Relaxed structures: amorphous Ge27Te59.9Se13.1

A learned potential made each cell by melting and quenching, and set its density. DFT then relaxed only the atoms.

A cell of the glass (Ge22Se11Te49), relaxed in r2SCAN-D3:
82
Lattice="14.1608 0 0 0 14.1608 0 0 0 14.1608" pbc="T T T"
Ge 4.044 13.84 0.039
Se 2.475 10.21 0.246
Te 6.65 5.871 0.45
Se 1.667 13.618 0.66
Ge 10.061 13.859 0.673
Ge 1.554 1.891 0.903
Ge 0.274 9.806 1.01
Te 10.403 11.283 1.182
Ge 10.737 3.63 1.281
Te 7.27 9.271 1.444
Ge 5.955 12.671 1.384
Te 13.036 11.934 1.706
Te 13.102 4.573 2.112
Te 6.51 1.954 2.22
Te 3.199 5.099 2.441
Ge 5.754 4.495 2.482
Se 9.34 5.022 2.806
Te 10.676 1.048 2.876
Te 10.919 8.479 3.156
Se 4.134 11.685 3.207
Te 1.022 8.842 3.348
Te 0.998 1.964 3.434
Te 5.369 9.062 3.431
Ge 2.616 13.979 3.447
Ge 8.287 1.217 4.083
Te 11.07 5.988 4.405
Te 7.992 12.783 4.546
Ge 12.96 9.285 4.575
Te 6.298 5.447 4.878
Ge 3.672 5.503 4.965
Te 7.759 9.362 5.027
Te 4.659 1.01 5.135
Ge 5.429 12.59 5.106
Se 1.457 12.621 5.156
Te 12.416 11.591 5.679
Se 8.857 2.425 6.006
Te 3.117 7.886 5.979
Se 13.222 7.716 6.373
Te 12.997 1.316 6.682
Ge 1.121 0.122 6.793
Te 2.454 4.24 6.901
Te 10.164 10.439 6.864
Ge 6.6 2.867 7.045
Ge 3.078 1.683 7.125
Te 9.131 5.947 7.119
Ge 6.423 9.353 7.309
Te 4.739 11.381 7.293
Te 5.121 7.124 7.808
Ge 11.672 8.606 7.975
Ge 0.647 9.986 8.374
Te 6.734 0.671 8.764
Te 7.363 4.821 8.939
Te 1.439 12.688 8.852
Se 10.706 6.734 9
Ge 12.633 1.014 9.246
Te 8.028 9.784 9.332
Te 4.182 1.389 9.487
Se 11.343 13.2 9.458
Se 12.842 9.6 9.759
Te 9.136 2.191 10.183
Te 0.066 6.13 10.151
Te 11.79 3.163 10.43
Te 2.408 9.519 10.497
Te 0.622 0.475 10.63
Te 1.612 3.883 10.609
Te 4.043 5.176 10.928
Te 7.12 8.067 11.344
Ge 10.098 14.108 11.272
Ge 1.225 7.653 11.933
Te 8.28 12.363 11.923
Te 4.075 12.643 11.854
Ge 1.659 11.464 12.396
Te 9.46 8.103 12.69
Te 7.875 4.157 12.812
Te 10.346 5.385 12.863
Te 3.325 6.641 13.133
Se 11.589 0.385 13.16
Te 13.308 8.24 13.433
Te 5.695 10.754 13.639
Te 7.704 0.211 13.719
Te 3.887 2.302 13.932
Te 14.109 3.548 13.892

A cell of the glass (Ge22Se10Te48), relaxed in r2SCAN-D3:
80
Lattice="14.0408 0 0 0 14.0408 0 0 0 14.0408" pbc="T T T"
Te 2.665 8.37 0.045
Ge 8.38 11.143 0.062
Te 2.266 11.047 0.431
Te 2.643 2.735 0.89
Te 7.945 2.975 1.051
Se 5.223 13.722 1.175
Te 3.535 5.206 1.547
Te 7.281 6.669 1.603
Te 10.73 1.445 2.095
Ge 13.251 7.469 2.218
Te 11.52 5.501 2.251
Te 0.373 2.845 2.415
Te 8.596 11.692 2.564
Te 4.79 9.947 2.774
Ge 6.085 12.228 2.82
Te 12.338 13.449 3.006
Te 12.006 9.561 3.109
Se 2.509 13.402 3.429
Te 8.463 8.028 3.649
Se 4.999 2.404 3.651
Ge 5.122 4.829 3.743
Ge 0.574 0.661 3.826
Te 1.147 6.897 3.878
Te 8.659 0.637 4.085
Se 0.059 10.679 4.064
Te 6.129 8.892 4.896
Te 7.827 4.699 5.032
Ge 6.863 2.279 5.077
Te 6.171 12.984 5.332
Ge 0.457 8.824 5.5
Ge 3.585 13.388 5.591
Ge 12.042 14.016 5.747
Te 3.774 5.676 5.913
Te 10.866 6.366 5.998
Te 10.514 2.225 6.146
Se 0.216 0.865 6.16
Se 10.679 10.161 6.446
Te 0.623 4.588 6.675
Te 2.768 9.192 6.661
Ge 12.328 8.397 6.761
Ge 12.057 4.26 7.049
Te 3.354 1.519 7.065
Ge 5.997 4.794 7.159
Te 2.534 11.836 7.392
Ge 11.788 12.048 7.386
Te 6.044 1.677 7.591
Te 7.863 6.169 8.683
Te 13.74 10.901 8.796
Te 9.957 13.257 8.897
Ge 0.578 4.28 9.258
Te 4.137 4.413 9.434
Te 12.722 8.378 9.366
Te 6.206 12.277 9.476
Te 12.112 4.985 9.734
Te 8.917 9.076 9.829
Se 12.746 0.987 9.92
Te 4.62 8.493 10.071
Te 2.106 6.101 10.329
Ge 5.87 6.225 10.314
Te 0.945 2.079 10.601
Ge 6.641 10.03 10.718
Te 8.818 2.335 10.77
Te 10.355 11.289 10.781
Ge 11.407 2.673 10.966
Te 4.311 13.306 11.125
Te 1.155 11.366 11.956
Te 5.362 1.67 12.063
Te 10.019 6.044 12.358
Ge 8.344 4.057 12.721
Te 8.776 13.286 12.697
Te 6.007 5.23 12.752
Te 12.966 9.961 12.832
Se 14.033 5.747 12.924
Se 12.035 2.643 13.274
Ge 7.943 7.845 13.299
Te 6.088 10.119 13.315
Ge 11.941 4.979 13.793
Se 9.87 9.325 13.907
Ge 6.981 0.726 13.972
Ge 0.113 7.887 13.989

A cell of the glass (Ge22Se11Te49), relaxed in r2SCAN-D3:
82
Lattice="14.1608 0 0 0 14.1608 0 0 0 14.1608" pbc="T T T"
Te 4.229 9.637 0.116
Se 2.485 1.27 0.31
Ge 0.3 7.033 0.641
Te 11.928 6.548 0.676
Ge 12.917 12.234 0.937
Ge 9.456 3.549 1.241
Te 1.369 4.769 1.228
Ge 3.757 13.632 1.203
Te 13.595 0.528 1.335
Se 9.389 1.136 1.269
Te 3.765 6.109 1.291
Ge 2.014 10.54 1.256
Te 8.406 11.554 1.485
Ge 10.296 9.807 1.988
Te 5.943 0.369 2.207
Te 7.198 4.523 2.183
Ge 11.411 1.248 2.49
Te 11.598 3.802 2.797
Te 0.847 8.662 2.814
Te 2.39 12.397 3.029
Te 6.819 8.089 3.116
Te 12.424 10.934 3.144
Te 6.473 10.822 3.397
Te 3.296 7.492 3.645
Te 9.539 7.881 3.568
Te 4.984 2.128 4.082
Te 11.013 0.136 4.825
Te 1.745 4.083 5.307
Te 9.203 2.855 5.37
Te 7.502 13.281 5.405
Te 13.6 0.755 5.584
Se 12.034 5.901 5.742
Te 3.486 0.537 5.795
Te 7.792 5.255 5.88
Te 3.841 10.722 5.988
Se 11.213 9.809 6.08
Ge 0.086 5.558 6.609
Ge 5.271 12.83 6.62
Te 14.053 12.505 6.996
Ge 12.176 7.888 7.057
Te 7.708 1.373 7.18
Te 0.641 8.046 7.26
Te 7.494 9.24 7.379
Ge 2.038 2.554 7.55
Te 4.169 6.789 7.736
Ge 4.933 9.29 7.864
Te 9.975 12.64 7.909
Ge 11.983 10.856 8.179
Te 7.917 4.707 8.619
Ge 7.846 11.288 8.886
Se 5.936 12.827 8.921
Te 0.144 4.626 9.027
Te 11.034 2.095 9.139
Ge 10.651 5.304 9.144
Se 11.032 7.784 9.12
Te 4.109 3.279 9.15
Ge 0.18 13.859 9.264
Ge 13.642 2.094 9.393
Se 2.518 13.667 9.734
Ge 10.619 13.905 10.153
Ge 4.43 7.264 10.323
Te 4.153 9.844 10.306
Ge 2.821 1.688 10.752
Te 7.017 6.867 10.846
Te 12.812 12.892 11.201
Te 8.502 10.741 11.269
Te 7.888 2.509 11.522
Se 0.662 2.301 11.555
Te 8.399 13.789 11.596
Se 10.268 5.8 11.668
Te 2.713 5.899 11.75
Ge 12.64 5.139 12.411
Te 1.047 7.999 12.481
Te 4.404 1.764 12.838
Se 11.897 2.846 12.937
Ge 9.706 3.748 12.883
Te 4.647 12.232 13.333
Te 7.057 8.07 13.456
Te 10.791 12.158 13.597
Te 6.786 5.3 13.653
Se 0.496 11.297 13.749
Te 11.199 9.227 13.756

A cell of the glass (Ge22Se11Te49), relaxed in r2SCAN-D3:
82
Lattice="14.1608 0 0 0 14.1608 0 0 0 14.1608" pbc="T T T"
Ge 2.849 13.642 0.075
Se 10.316 10.216 0.345
Te 8.087 2.452 0.465
Te 3.934 3.729 0.569
Te 12.734 7.311 0.831
Ge 8.671 4.967 1.082
Ge 7.298 8.138 1.1
Se 4.903 14.006 1.222
Se 1.063 12.954 1.499
Te 14.155 2.737 1.888
Te 1.765 4.911 1.85
Te 10.505 13.595 1.869
Te 11.024 5.069 2.157
Ge 11.511 9.271 2.176
Ge 4.46 1.904 2.337
Te 2.788 8.094 2.457
Te 6.858 5.95 2.622
Te 5.768 9.906 2.795
Te 7.783 11.93 2.766
Te 10.263 1.909 2.999
Te 13.456 10.626 3.283
Ge 1.425 13.748 3.727
Ge 11.997 12.698 3.839
Se 2.572 1.691 3.903
Se 5.991 2.452 4.031
Te 9.858 8.41 4.006
Te 13.512 6.743 4.122
Ge 1.846 7.18 4.616
Ge 9.087 10.804 4.71
Te 13.392 0.451 4.836
Ge 5.576 9.671 5.428
Te 2.607 4.838 5.633
Ge 4.636 1.118 5.655
Te 1.925 12.124 5.666
Se 10.63 12.278 5.726
Te 8.787 1.969 5.898
Te 5.468 7.088 5.867
Te 4.616 11.999 6.105
Te 10.042 5.604 6.638
Ge 12.677 6.452 6.551
Te 7.653 10.453 6.808
Te 1.951 8.663 6.894
Te 7.3 4.058 7.002
Ge 3.433 6.538 7.419
Te 13.887 4.308 7.496
Te 13.249 8.772 7.74
Te 4.743 2.669 7.898
Te 10.546 1.501 7.998
Te 2.076 1.731 8.249
Ge 11.426 3.953 8.28
Te 10.524 9.007 8.928
Ge 9.518 6.614 9.136
Te 6.898 6.347 9.68
Te 0.789 11.907 9.705
Te 3.637 5.628 9.863
Te 4.535 9.704 9.964
Se 4.651 13.648 10.13
Ge 2.306 14.075 10.077
Se 13.23 1.427 10.196
Te 10.385 12.572 10.204
Ge 13.617 6.672 10.268
Te 8.174 2.166 10.35
Se 10.919 5.053 10.365
Ge 12.889 13.237 10.624
Ge 6.23 8.281 11.406
Te 12.68 9.203 11.383
Te 8.259 9.976 11.414
Te 1.976 7.403 11.489
Ge 4.738 11.74 11.543
Te 9.668 0.456 11.94
Te 2.244 1.396 12.401
Te 6.437 2.948 12.432
Te 0.248 5.345 12.484
Ge 13.683 1.386 12.57
Te 8.945 6.381 13.028
Se 13.112 13.258 12.994
Te 6.853 11.658 13.056
Ge 10.88 8.23 13.233
Se 2.991 11.551 13.158
Te 0.268 9.346 13.563
Te 5.109 7.678 13.66
Te 12.357 3.207 13.994

A cell of the glass (Ge21Se10Te47), relaxed in r2SCAN-D3:
78
Lattice="13.9294 0 0 0 13.9294 0 0 0 13.9294" pbc="T T T"
Te 2.591 5.153 0.095
Te 5.32 9.37 0.694
Te 12.578 11.753 0.789
Se 13.655 1.702 1.216
Ge 1.916 0.835 1.428
Te 7.917 6.086 1.376
Se 1.744 9.158 1.367
Ge 10.05 11.565 1.437
Te 8.291 1.581 1.608
Te 9.492 9.014 1.748
Ge 1.569 6.839 1.81
Te 13.061 5.585 2.543
Ge 7.128 9.693 2.613
Te 3.654 2.303 2.695
Ge 8.304 3.986 2.701
Se 1.461 12.884 2.779
Ge 13.167 0.108 3.082
Te 0.067 9.517 3.468
Te 7.006 12.17 3.45
Te 9.729 12.767 3.695
Te 3.18 6.717 3.909
Ge 1.044 4.265 4.056
Te 10.451 3.781 4.191
Te 6.169 4.288 4.16
Te 3.861 11.207 4.414
Te 6.503 7.943 4.541
Ge 2.654 1.537 5.002
Te 0.045 1.919 5.182
Ge 1.203 7.848 5.156
Te 9.586 8.539 5.181
Te 13.287 5.965 5.466
Te 11.915 10.145 5.518
Te 9.479 1.77 5.791
Ge 3.86 13.46 5.779
Se 6.108 0.309 5.978
Ge 5.442 9.857 6.053
Ge 5.952 2.694 6.18
Te 0.417 12.296 6.539
Te 3.47 3.271 6.811
Se 6.982 11.065 7.348
Te 1.568 8.535 7.637
Te 8.043 3.14 7.699
Te 9.054 7.581 7.8
Ge 4.153 8.74 7.848
Te 5.335 6.41 8.077
Te 2.812 12.863 8.092
Te 11.154 10.359 8.27
Te 0.405 4.137 8.498
Ge 12.958 12.211 8.699
Te 11.606 4.226 8.835
Te 11.546 7.11 8.819
Ge 5.35 11.872 9.004
Te 11.639 0.551 9.146
Te 5.034 1.665 9.918
Se 4.435 9.792 9.945
Te 3.964 6.005 10.481
Se 7.435 12.724 10.508
Te 7.833 5.197 10.641
Te 0.404 11.364 10.742
Te 1.253 2.924 10.813
Ge 5.535 4.012 11.031
Te 0.483 7.221 11.075
Te 10.446 10.059 11.301
Te 9.244 3.029 11.575
Ge 6.144 0.373 11.902
Te 11.901 0.536 11.89
Ge 8.192 11.073 12.135
Ge 12.2 11.909 12.154
Ge 0.647 4.946 12.329
Te 6.996 8.785 12.592
Te 2.423 0.128 12.913
Te 10.82 6.61 12.969
Ge 7.39 2.109 13.181
Se 4.666 12.895 13.181
Te 13.085 8.13 13.309
Se 5.539 3.583 13.37
Te 12.295 4.388 13.649
Se 8.586 12.685 13.805

A cell of the glass (Ge22Se11Te49), relaxed in r2SCAN-D3:
82
Lattice="14.1608 0 0 0 14.1608 0 0 0 14.1608" pbc="T T T"
Te 13.682 1.454 0.237
Te 5.801 14.147 0.325
Te 7.487 4.565 0.579
Te 11.049 8.146 1.028
Ge 1.417 12.62 1.084
Te 2.161 0.973 1.509
Te 3.495 10.972 1.465
Te 4.899 4.563 1.859
Te 13.023 11.908 1.852
Ge 5.002 7.168 2.134
Te 8.135 2.432 2.169
Ge 7.062 10.701 2.275
Te 9.428 12.021 2.35
Te 13.003 7.676 2.944
Ge 5.245 12.881 2.883
Ge 12.081 0.35 2.996
Te 7.35 8.05 3.144
Te 11.65 3.677 3.163
Se 1.441 4.177 3.562
Te 2.981 7.821 3.668
Te 3.331 0.372 4.034
Se 0.007 0.908 4.304
Ge 9.356 3.297 4.352
Ge 12.73 11.258 4.413
Te 11.394 9.049 4.709
Te 6.306 0.765 4.874
Ge 13.567 3.437 4.979
Ge 2.737 5.502 4.983
Se 11.381 13.053 5.236
Te 1.029 11.335 5.337
Te 4.939 4.134 5.4
Te 4.638 10.877 5.374
Te 9.028 5.622 5.535
Ge 6.716 9.268 5.465
Te 8.644 10.909 5.874
Te 9.034 1.329 6.042
Te 1.018 8.81 6.31
Ge 13.328 14.121 6.501
Te 13.248 5.657 6.553
Ge 5.687 13.037 6.595
Ge 6.676 5.578 6.72
Te 11.838 2.238 6.89
Se 5.894 7.787 7.135
Te 1.643 5.365 7.414
Te 2.38 2.118 7.689
Te 3.28 13.474 7.986
Se 12.516 11.209 8.164
Te 7.565 12.698 8.379
Ge 13.941 9.369 8.565
Te 9.208 9.057 8.936
Te 6.628 4.446 9.094
Te 10.252 3.255 9.348
Ge 10.896 10.783 9.863
Te 6.734 0.669 10.015
Te 12.999 7.37 9.953
Se 1.488 10.118 10.024
Ge 1.337 1.929 10.111
Se 13.528 0.4 10.261
Se 10.232 13.048 10.36
Ge 4.427 13.82 10.386
Se 0.117 3.873 10.701
Ge 12.261 2.544 10.794
Te 3.024 6.388 10.775
Te 6.681 6.603 10.794
Te 9.385 7.188 11.011
Ge 1.094 8.067 11.188
Te 4.514 11.355 11.214
Te 8.738 3.456 11.808
Te 3.12 1.333 11.897
Se 11.712 10.181 12.013
Ge 11.145 12.459 12.516
Ge 13.36 13.705 12.669
Se 1.017 12.17 12.925
Te 11.028 2.314 13.072
Te 3.447 5.274 13.43
Te 4.989 7.736 13.711
Te 0.627 8.467 13.709
Ge 5.18 11.804 13.664
Te 11.398 5.802 13.824
Te 7.09 10.011 13.839
Te 9.13 13.188 14.028
Te 0.137 5.813 14.05
